Relaxed structures: Ge/In0.0625Al0.9375As0.75P0.125Sb0.125 on GaAs(110)

Each layer is strained to the substrate's lattice, and an alloy is one quasirandom cell.

Bulk In0.0625Al0.9375As0.75P0.125Sb0.125, strained in its (110) plane (15 Al, 12 As, 1 In, 2 P and 2 Sb atoms), relaxed in r2SCAN+rVV10:
32
Lattice="7.9917 0 0 0 11.302 0 0 0 8.1657" pbc="T T T"
Sb 2.006 4.295 0.917
Al 7.864 5.723 0.858
As 5.976 4.201 0.999
Al 4.112 5.772 1.014
P 2.009 9.897 0.989
As 5.988 9.879 0.983
Al 0.032 11.25 1.002
Al 3.967 11.261 0.981
Al 2.089 8.607 3.011
As 4.099 1.283 3.061
As 7.884 1.278 3.062
Al 6 2.822 3.06
As 4.005 7.096 3.081
Sb 7.991 7.078 3.074
Al 5.908 8.594 3.074
In 1.987 2.776 3.163
As 5.984 4.212 5.124
Al 4.015 5.696 5.131
As 2.006 9.889 5.124
As 5.986 9.875 5.141
Al 4.018 11.277 5.13
Al 7.97 11.265 5.113
As 2.012 4.308 5.241
Al 7.975 5.649 5.264
As 4.012 1.355 7.133
As 7.976 1.359 7.134
Al 2.013 2.714 7.057
Al 5.977 2.799 7.144
As 4.015 7.12 7.139
P 7.973 7.13 7.13
Al 6.029 8.481 7.133
Al 1.965 8.494 7.185

A superlattice of the two layers (30 Al, 24 As, 64 Ge, 2 In, 4 P and 4 Sb atoms), relaxed in r2SCAN:
128
Lattice="7.9917 0 0 0 11.302 0 0 0 32.3189" pbc="T T T"
Ge 6.003 4.276 0.92
Ge 1.984 9.893 0.91
Ge 6.009 9.903 0.941
Ge 0.002 0.024 1.015
Ge 1.988 4.275 0.976
Ge 0.001 5.709 1.003
Ge 3.994 5.67 1.02
Ge 3.995 11.292 1.014
Ge 0.002 1.512 2.966
Ge 3.995 1.504 2.952
Ge 1.997 2.927 2.999
Ge 5.996 2.926 2.964
Ge 3.996 7.163 2.967
Ge 7.991 7.167 2.972
Ge 1.997 8.578 2.974
Ge 5.995 8.578 2.988
Ge 3.997 0.093 4.959
Ge 7.99 0.088 4.963
Ge 2.001 4.324 4.991
Ge 5.991 4.32 4.979
Ge 0 5.734 4.96
Ge 3.996 5.741 4.967
Ge 2 9.979 4.982
Ge 5.991 9.98 4.984
Ge -0.001 1.497 6.968
Ge 3.996 1.498 6.965
Ge 1.998 2.909 6.974
Ge 5.993 2.913 6.985
Ge 3.997 7.156 6.97
Ge 7.989 7.155 6.956
Ge 1.998 8.57 6.988
Ge 5.993 8.57 6.979
Ge 1.998 4.333 8.95
Ge 3.997 0.09 8.968
Ge 7.99 0.09 8.975
Ge 5.993 4.327 8.988
Ge 0 5.74 8.951
Ge 3.995 5.742 8.969
Ge 1.998 9.976 9.003
Ge 5.993 9.975 8.981
Ge 1.998 2.93 10.937
Ge 0.005 1.512 10.968
Ge 3.99 1.512 10.96
Ge 5.993 2.924 11.002
Ge 0.001 7.14 10.954
Ge 3.994 7.14 10.981
Ge 5.994 8.548 10.971
Ge 1.996 8.556 11.012
Ge 3.998 0.086 12.944
Ge 1.995 4.333 12.93
Ge 5.995 10.004 12.933
Ge 7.987 0.097 12.963
Ge 5.996 4.34 13.018
Ge 0.005 5.763 12.97
Ge 3.99 5.755 13.004
Ge 1.994 9.982 13.018
Ge 2.003 2.758 14.783
Ge 5.989 8.565 14.894
Ge 3.997 1.392 14.995
Ge 7.989 1.394 15.028
Ge 5.984 2.815 14.954
Ge 4.026 7.144 15.03
Ge 7.961 7.149 14.988
Ge 2.002 8.54 15.028
Sb 2.015 4.251 16.888
Al 7.836 5.633 16.896
Al 4.132 5.736 17.034
P 2.019 9.861 17.042
As 5.978 9.854 17.001
Al 0.04 11.213 17.02
Al 3.96 11.251 16.998
As 5.96 4.116 17.058
Al 2.093 8.519 19.03
As 4.095 1.197 19.114
As 7.887 1.194 19.105
In 1.99 2.696 19.137
Al 5.995 2.717 19.1
Sb 0.004 6.988 19.106
As 4.003 7.008 19.124
Al 5.908 8.5 19.072
As 5.987 4.135 21.138
As 2.004 9.801 21.138
As 5.989 9.786 21.143
Al 7.972 11.179 21.144
As 2.011 4.219 21.234
Al 4.014 5.608 21.16
Al 4.016 11.183 21.165
Al 7.978 5.567 21.296
Al 2.014 2.634 23.063
Al 5.979 2.716 23.146
Al 6.029 8.393 23.139
As 4.013 1.275 23.154
As 7.977 1.281 23.151
As 4.014 7.035 23.156
P 7.974 7.044 23.159
Al 1.965 8.405 23.187
Sb 2.007 4.207 25.103
Al 7.866 5.642 25.053
P 2.008 9.818 25.136
As 5.989 9.798 25.147
As 5.978 4.121 25.155
Al 4.113 5.686 25.189
Al 0.033 11.166 25.172
Al 3.968 11.176 25.158
Al 2.091 8.53 27.142
As 4.1 1.195 27.237
As 7.882 1.19 27.23
Al 5.999 2.729 27.195
As 4.008 7.026 27.241
Al 5.909 8.525 27.241
Sb 0 7.006 27.267
In 1.986 2.685 27.358
As 5.98 4.128 29.225
As 2.01 9.814 29.233
Al 4.017 5.603 29.269
As 5.982 9.787 29.323
Al 4.015 11.205 29.316
Al 7.973 11.18 29.28
As 2.017 4.225 29.434
Al 7.972 5.543 29.438
As 0.001 1.36 31.254
As 3.997 1.36 31.289
Al 5.988 2.782 31.277
As 4.003 7.022 31.276
P 7.987 7 31.319
Al 1.951 8.393 31.254
Al 6.044 8.385 31.321
Al 2.005 2.771 31.368
